Relaxed surfaces of SnTe9Li7Cu3Na4 (C2221)

Miller indices refer to the conventional cell with roughly a = 59.2 Å, b = 6.3 Å, c = 6.3 Å. A slab's termination, or an adsorbate's site, needn't be the most stable one. Unless it was free, the lattice is the bulk crystal's, which may come from another functional.

A (100) slab (6 Cu, 14 Li, 8 Na, 2 Sn and 18 Te atoms), relaxed in r2SCAN with the first 28 atoms held:
48
Lattice="6.3229 0 0 0 6.3016 0 0 0 42.607" pbc="T T F"
Na 4.741 1.574 12.184
Na 1.582 4.727 12.184
Na 1.58 1.576 14.506
Na 4.743 4.725 14.506
Te 4.738 1.57 15.374
Te 1.585 4.732 15.374
Li 0 3.151 17.045
Li 0 0 17.084
Li 3.161 0 17.068
Li 3.161 3.151 17.074
Te 1.566 1.597 18.725
Te 4.757 4.704 18.725
Li 3.161 0 20.187
Li 0 3.151 20.225
Cu 0 0 20.338
Cu 3.161 3.151 20.371
Te 4.756 1.571 21.778
Te 1.567 4.73 21.778
Sn 3.161 0 23.438
Te 1.367 1.575 24.851
Te 4.956 4.726 24.851
Sn 3.161 3.151 26.265
Te 4.756 1.579 27.925
Te 1.567 4.722 27.925
Cu 3.161 0 29.332
Cu 0 3.151 29.365
Li 0 0 29.478
Li 3.161 3.151 29.516
Na 1.581 1.575 7.584
Na 4.742 4.726 7.584
Te 4.742 1.575 8.203
Te 1.581 4.726 8.203
Cu 0 0 9.808
Li 3.161 0 9.811
Li 0 3.151 9.811
Cu 3.161 3.151 9.808
Te 1.58 1.576 11.372
Te 4.742 4.726 11.372
Te 1.566 1.553 30.977
Te 4.756 4.748 30.977
Li 3.161 0 32.624
Li 0 3.151 32.615
Li 3.161 3.151 32.63
Li 0 0 32.652
Te 4.738 1.581 34.354
Te 1.585 4.72 34.354
Na 1.58 1.575 35.083
Na 4.743 4.727 35.083

A (510) slab (12 Cu, 28 Li, 16 Na, 4 Sn and 36 Te atoms), relaxed in r2SCAN with the first 40 atoms held:
96
Lattice="6.3016 0 0 0 34.0061 0 0 0 26.0999" pbc="T T F"
Sn 3.151 32.754 10.908
Cu 0 5.466 10.952
Te 1.576 15.615 10.98
Li 0 25.625 11.08
Li 3.151 25.66 11.062
Na 4.727 14.889 11.36
Te 4.704 7.622 11.589
Cu 0 17.738 11.65
Li 3.151 17.738 11.65
Te 4.748 27.84 11.686
Te 1.575 0.834 11.839
Na 4.725 20.586 11.94
Li 0 9.831 12.231
Li 3.151 9.825 12.234
Te 1.575 19.861 12.321
Cu 0 30.039 12.333
Na 1.576 12.834 12.441
Li 3.151 29.876 12.419
Te 4.732 12.064 12.84
Te 1.571 4.919 13.008
Te 4.722 32.026 13.092
Te 1.581 24.882 13.26
Li 0 7.069 13.681
Na 4.727 24.111 13.659
Cu 3.151 6.906 13.766
Te 4.726 17.084 13.779
Li 0 27.12 13.866
Li 3.151 27.115 13.869
Na 1.574 16.36 14.16
Te 4.726 2.105 14.26
Te 1.597 9.105 14.414
Li 0 19.207 14.45
Cu 3.151 19.207 14.449
Te 1.553 29.324 14.511
Na 1.577 22.056 14.74
Li 0 11.286 15.038
Li 3.151 11.32 15.02
Te 4.727 21.331 15.12
Cu 3.151 31.48 15.148
Sn 0 4.191 15.192
Te 1.504 2.024 7.36
Te 1.59 21.948 7.671
Na 4.748 21.211 7.955
Li 6.206 4.126 8.059
Te 4.606 14.181 8.164
Li 0.176 24.097 8.411
Li 3.024 24.096 8.38
Na 1.555 13.423 8.5
Te 4.7 33.173 8.662
Cu 2.722 3.709 8.823
Te 1.582 6.072 8.787
Li 6.14 16.22 8.887
Te 1.634 26.399 8.861
Na 1.632 19.289 9.175
Cu 3.476 16.19 9.285
Li 6.21 28.367 9.423
Sn 0.059 1.239 9.53
Li 2.987 8.231 9.533
Te 4.773 18.432 9.495
Li 0.22 8.146 9.684
Na 4.697 11.591 9.746
Te 1.557 10.525 9.976
Cu 2.668 28.299 10.223
Te 4.749 3.416 10.32
Te 1.496 30.54 10.259
Te 4.735 23.437 10.441
Na 1.588 22.595 10.821
Li 3.153 5.537 10.884
Li 0.002 31.409 15.216
Na 4.739 14.351 15.279
Te 1.584 13.508 15.659
Te 4.647 6.406 15.841
Te 1.598 33.529 15.78
Cu 5.819 8.646 15.877
Te 4.708 26.42 16.124
Na 1.546 25.354 16.354
Li 3.371 28.799 16.415
Sn 3.21 1.7 16.57
Te 1.622 18.513 16.605
Li 6.137 28.714 16.567
Li 3.059 8.578 16.677
Cu 0.326 20.755 16.815
Na 4.783 17.657 16.925
Te 4.784 10.546 17.239
Li 2.989 20.725 17.213
Te 4.733 30.873 17.313
Cu 5.873 33.237 17.276
Te 1.549 3.772 17.438
Na 4.706 23.522 17.6
Li 3.327 12.849 17.689
Li 6.174 12.849 17.72
Te 1.456 22.765 17.936
Li 3.055 32.82 18.041
Na 1.597 15.735 18.145
Te 4.741 14.998 18.429
Te 4.655 0.915 18.74

A (710) slab (18 Cu, 42 Li, 24 Na, 6 Sn and 54 Te atoms), relaxed in r2SCAN:
144
Lattice="6.3016 0 0 0 37.367 0 0 0 31.2204" pbc="T T F"
Te 1.563 1.322 7.431
Li 6.247 3.509 7.709
Te 1.672 5.562 7.994
Na 4.654 11.023 8.255
Li 2.952 7.938 8.391
Te 1.455 10.208 8.501
Cu 2.749 3.263 8.6
Te 1.449 15.661 8.849
Li 0.298 7.708 8.916
Te 4.67 36.091 9.184
Li 2.942 17.788 9.252
Na 4.824 20.525 9.311
Na 4.698 15.102 9.378
Te 1.657 20.094 9.514
Sn 0.063 0.878 9.652
Cu 0.385 17.84 9.701
Te 1.647 25.132 9.779
Te 4.801 3.175 10.109
Cu 0.499 4.844 10.184
Li 3.288 5.497 10.204
Li 3.086 27.345 10.176
Li 0.251 27.368 10.201
Na 4.8 24.507 10.327
Te 1.723 29.7 10.302
Na 1.499 13.055 10.419
Te 4.54 7.843 10.569
Li 6.236 31.665 10.57
Li 2.992 10.039 10.837
Li 6.227 10.035 10.875
Te 4.659 12.362 11.07
Te 1.427 33.93 11.315
Te 4.715 17.583 11.362
Na 1.635 22.619 11.532
Cu 2.69 31.746 11.5
Sn 3.141 36.142 11.485
Li 0.15 19.713 11.808
Cu 3.084 19.727 11.801
Te 1.492 0.916 12.034
Na 1.644 16.69 11.975
Te 4.782 21.876 12.127
Te 4.807 27.011 12.307
Te 1.597 5.265 12.45
Li 3.18 29.228 12.616
Li 0.139 29.259 12.594
Li 6.228 7.461 12.674
Na 1.647 26.162 12.818
Cu 3.105 7.398 12.85
Te 4.812 31.52 12.939
Te 1.518 9.625 13.139
Na 4.737 14.938 13.198
Li 3.098 11.913 13.356
Li 6.267 11.911 13.372
Li 3.15 33.64 13.504
Cu 6.198 33.819 13.462
Te 1.557 14.173 13.736
Te 4.653 35.894 13.815
Te 1.617 19.288 14.016
Te 4.653 2.65 14.199
Na 4.782 24.367 14.189
Cu 0.053 21.511 14.329
Li 3.184 21.507 14.311
Na 4.765 18.679 14.451
Sn 6.27 4.858 14.697
Te 1.623 23.689 14.705
Te 4.677 7.152 14.946
Te 1.611 28.794 14.932
Li 0.004 31.081 15.243
Li 3.151 31.085 15.217
Cu 6.215 9.253 15.317
Li 3.137 9.366 15.257
Na 4.765 28.113 15.379
Te 4.68 11.505 15.602
Te 1.529 33.351 15.619
Na 1.614 16.743 15.841
Cu 3.064 35.603 15.903
Li 0.001 13.772 16.003
Li 3.154 13.775 15.978
Li 6.287 35.49 15.963
Te 1.527 0.338 16.274
Te 4.762 16.062 16.288
Sn 3.119 2.631 16.524
Te 4.773 21.168 16.515
Na 1.615 26.177 16.769
Li 0.033 23.349 16.91
Cu 3.203 23.345 16.891
Te 1.503 4.839 17.021
Na 1.631 20.49 17.031
Te 4.767 25.568 17.205
Te 1.502 8.963 17.405
Te 4.708 30.683 17.485
Li 6.301 11.216 17.717
Cu 3.047 11.037 17.758
Li 3.116 32.946 17.849
Li 6.249 32.943 17.865
Na 1.586 29.919 18.023
Te 4.669 35.232 18.081
Te 1.661 13.336 18.281
Cu 6.256 0.091 18.37
Na 4.797 18.694 18.403
Li 3.077 0.028 18.547
Li 0.029 15.628 18.604
Li 3.29 15.598 18.627
Te 4.748 2.224 18.77
Te 1.656 17.845 18.914
Te 1.631 22.98 19.093
Te 4.643 6.573 19.187
Na 4.795 28.166 19.246
Li 3.301 25.144 19.412
Cu 6.235 25.129 19.42
Sn 6.292 8.714 19.735
Cu 5.841 13.11 19.72
Na 4.786 22.237 19.688
Te 4.577 10.927 19.905
Te 1.564 27.273 19.858
Te 1.508 32.494 20.15
Li 3.076 34.821 20.346
Li 6.143 34.817 20.383
Li 3.085 13.192 20.65
Te 1.389 37.014 20.651
Na 4.65 31.802 20.801
Te 4.873 15.156 20.918
Na 1.649 20.349 20.893
Li 0.137 1.992 21.016
Cu 3.65 2.645 21.036
Li 3.401 17.488 21.02
Li 6.237 17.511 21.044
Te 1.65 4.314 21.111
Te 4.798 19.725 21.441
Cu 3.536 27.017 21.519
Sn 3.213 6.611 21.569
Te 4.808 24.762 21.707
Na 1.547 29.754 21.842
Na 1.673 24.332 21.909
Te 1.52 8.765 22.036
Li 6.093 27.068 21.968
Li 3.449 37.148 22.304
Te 4.6 29.195 22.371
Cu 5.899 4.226 22.62
Te 4.606 34.648 22.72
Li 6.103 36.918 22.83
Na 1.504 33.833 22.965
Te 4.823 1.927 23.227
Li 3.096 3.98 23.511
Te 4.714 6.167 23.79

A (601) slab (12 Cu, 28 Li, 16 Na, 4 Sn and 36 Te atoms), relaxed in r2SCAN with the first 39 atoms held:
96
Lattice="6.3229 0 0 3.1614 35.5519 0 0 0 26.0783" pbc="T T F"
Te 7.918 24.468 10.941
Sn 6.323 15.557 10.953
Te 1.581 1.144 11.205
Te 4.728 13.316 11.401
Cu 3.161 22.252 11.436
Li 6.323 22.38 11.517
Na 4.743 1.838 11.639
Cu 3.161 34.53 11.705
Li 6.323 34.53 11.705
Na 7.903 31.672 11.769
Li 3.161 11.161 11.913
Cu 6.323 11.285 11.991
Te 7.918 20.198 12.002
Te 4.742 32.364 12.206
Te 4.728 9.065 12.431
Te 4.746 27.291 12.747
Na 1.582 3.804 12.875
Li 3.161 6.826 12.912
Li 6.323 6.812 12.903
Te 1.794 15.917 13.039
Li 3.161 25.008 13.167
Li 6.323 25.022 13.175
Na 7.905 28.03 13.203
Te 4.746 4.542 13.331
Te 4.728 22.769 13.647
Te 7.903 35.021 13.873
Te 1.595 11.636 14.076
Cu 6.323 20.549 14.087
Li 3.161 20.672 14.165
Na 1.58 0.162 14.309
Na 4.743 29.995 14.439
Li 3.161 32.855 14.374
Cu 6.323 32.855 14.373
Li 6.323 9.453 14.561
Cu 3.161 9.581 14.642
Te 4.728 18.518 14.677
Te 7.904 30.689 14.873
Te 1.595 7.366 15.137
Sn 6.323 16.276 15.125
Te 4.77 30.641 7.403
Na 7.936 31.345 7.754
Li 3.36 28.427 7.949
Li 6.206 28.437 7.927
Te 4.82 26.089 8.216
Te 4.62 2.792 8.513
Te 1.499 15.04 8.722
Li 3.153 24.006 8.697
Na 1.564 3.52 8.91
Li 6.156 0.706 9.075
Li 6.254 12.837 9.131
Na 4.803 33.171 9.11
Te 4.644 21.798 9.383
Cu 3.488 0.703 9.473
Cu 5.807 24.076 9.469
Te 7.951 34.005 9.506
Sn 6.509 19.479 9.561
Te 1.579 10.812 9.758
Cu 2.668 13.159 9.939
Te 7.934 28.939 10.029
Na 4.715 5.252 10.289
Li 3.003 8.608 10.328
Li 3.23 26.691 10.437
Li 6.546 8.68 10.495
Li 6.311 26.717 10.453
Na 4.763 29.761 10.483
Te 1.566 6.292 10.601
Te 4.546 17.676 10.651
Te 7.893 25.58 15.476
Na 4.763 2.064 15.596
Li 3.23 5.131 15.633
Li 6.311 5.094 15.624
Li 6.527 23.231 15.575
Li 3.011 23.288 15.746
Na 4.718 26.612 15.784
Te 1.612 2.882 16.051
Cu 2.731 18.868 16.145
Te 7.877 21.106 16.314
Sn 6.407 12.269 16.37
Te 4.256 14.172 16.351
Cu 5.86 7.678 16.639
Cu 3.486 31.131 16.606
Te 4.789 33.38 16.57
Te 4.73 9.929 16.751
Li 6.324 18.989 16.915
Li 6.156 31.133 17
Na 7.964 34.201 16.961
Te 1.715 16.868 17.234
Na 7.889 28.335 17.183
Li 3.125 7.756 17.413
Te 4.623 29.05 17.578
Te 4.817 5.702 17.875
Te 2.236 12.881 18.038
Li 3.358 3.371 18.13
Li 6.208 3.362 18.156
Na 1.613 0.464 18.334
Te 4.77 1.165 18.681

A (601) slab (12 Cu, 28 Li, 16 Na, 4 Sn and 36 Te atoms), relaxed in r2SCAN with the first 39 atoms held:
96
Lattice="6.3229 0 0 3.1614 35.5519 0 0 0 26.0783" pbc="T T F"
Te 7.918 24.468 10.941
Sn 6.323 15.557 10.953
Te 1.581 1.144 11.205
Te 4.728 13.316 11.401
Cu 3.161 22.252 11.436
Li 6.323 22.38 11.517
Na 4.743 1.838 11.639
Cu 3.161 34.53 11.705
Li 6.323 34.53 11.705
Na 7.903 31.672 11.769
Li 3.161 11.161 11.913
Cu 6.323 11.285 11.991
Te 7.918 20.198 12.002
Te 4.742 32.364 12.206
Te 4.728 9.065 12.431
Te 4.746 27.291 12.747
Na 1.582 3.804 12.875
Li 3.161 6.826 12.912
Li 6.323 6.812 12.903
Te 1.794 15.917 13.039
Li 3.161 25.008 13.167
Li 6.323 25.022 13.175
Na 7.905 28.03 13.203
Te 4.746 4.542 13.331
Te 4.728 22.769 13.647
Te 7.903 35.021 13.873
Te 1.595 11.636 14.076
Cu 6.323 20.549 14.087
Li 3.161 20.672 14.165
Na 1.58 0.162 14.309
Na 4.743 29.995 14.439
Li 3.161 32.855 14.374
Cu 6.323 32.855 14.373
Li 6.323 9.453 14.561
Cu 3.161 9.581 14.642
Te 4.728 18.518 14.677
Te 7.904 30.689 14.873
Te 1.595 7.366 15.137
Sn 6.323 16.276 15.125
Te 4.771 30.645 7.403
Na 7.937 31.346 7.753
Li 3.361 28.43 7.949
Li 6.207 28.441 7.927
Te 4.82 26.096 8.214
Te 4.619 2.792 8.513
Te 1.524 15.037 8.732
Li 3.155 24.01 8.697
Na 1.564 3.521 8.909
Li 6.157 0.706 9.075
Li 6.26 12.843 9.129
Na 4.803 33.17 9.112
Te 4.651 21.811 9.378
Cu 3.488 0.703 9.472
Sn 6.557 19.51 9.527
Cu 5.813 24.085 9.464
Te 7.951 34.006 9.507
Te 1.575 10.806 9.764
Cu 2.676 13.145 9.932
Te 7.935 28.942 10.03
Na 4.715 5.251 10.291
Li 3.005 8.602 10.328
Li 3.23 26.69 10.437
Li 6.545 8.669 10.498
Li 6.312 26.719 10.453
Na 4.764 29.759 10.484
Te 1.568 6.288 10.6
Te 4.594 17.699 10.583
Te 7.898 25.557 15.479
Na 4.76 2.073 15.595
Li 3.228 5.143 15.64
Li 6.306 5.114 15.625
Li 6.553 23.185 15.565
Li 3.018 23.252 15.763
Na 4.72 26.593 15.786
Te 4.543 14.239 15.852
Te 1.606 2.895 16.052
Cu 2.689 18.738 16.155
Te 7.904 21.051 16.318
Sn 6.442 12.257 16.407
Cu 5.826 7.732 16.622
Cu 3.488 31.133 16.605
Te 4.789 33.382 16.571
Te 4.656 9.988 16.713
Li 6.297 18.979 16.947
Li 6.157 31.131 17.003
Na 7.964 34.214 16.967
Na 7.889 28.319 17.177
Te 1.604 16.793 17.302
Li 3.088 7.814 17.452
Te 4.621 29.046 17.568
Te 4.808 5.741 17.867
Li 3.355 3.4 18.132
Li 6.201 3.394 18.158
Na 1.61 0.486 18.331
Te 1.865 12.439 18.381
Te 4.766 1.188 18.674
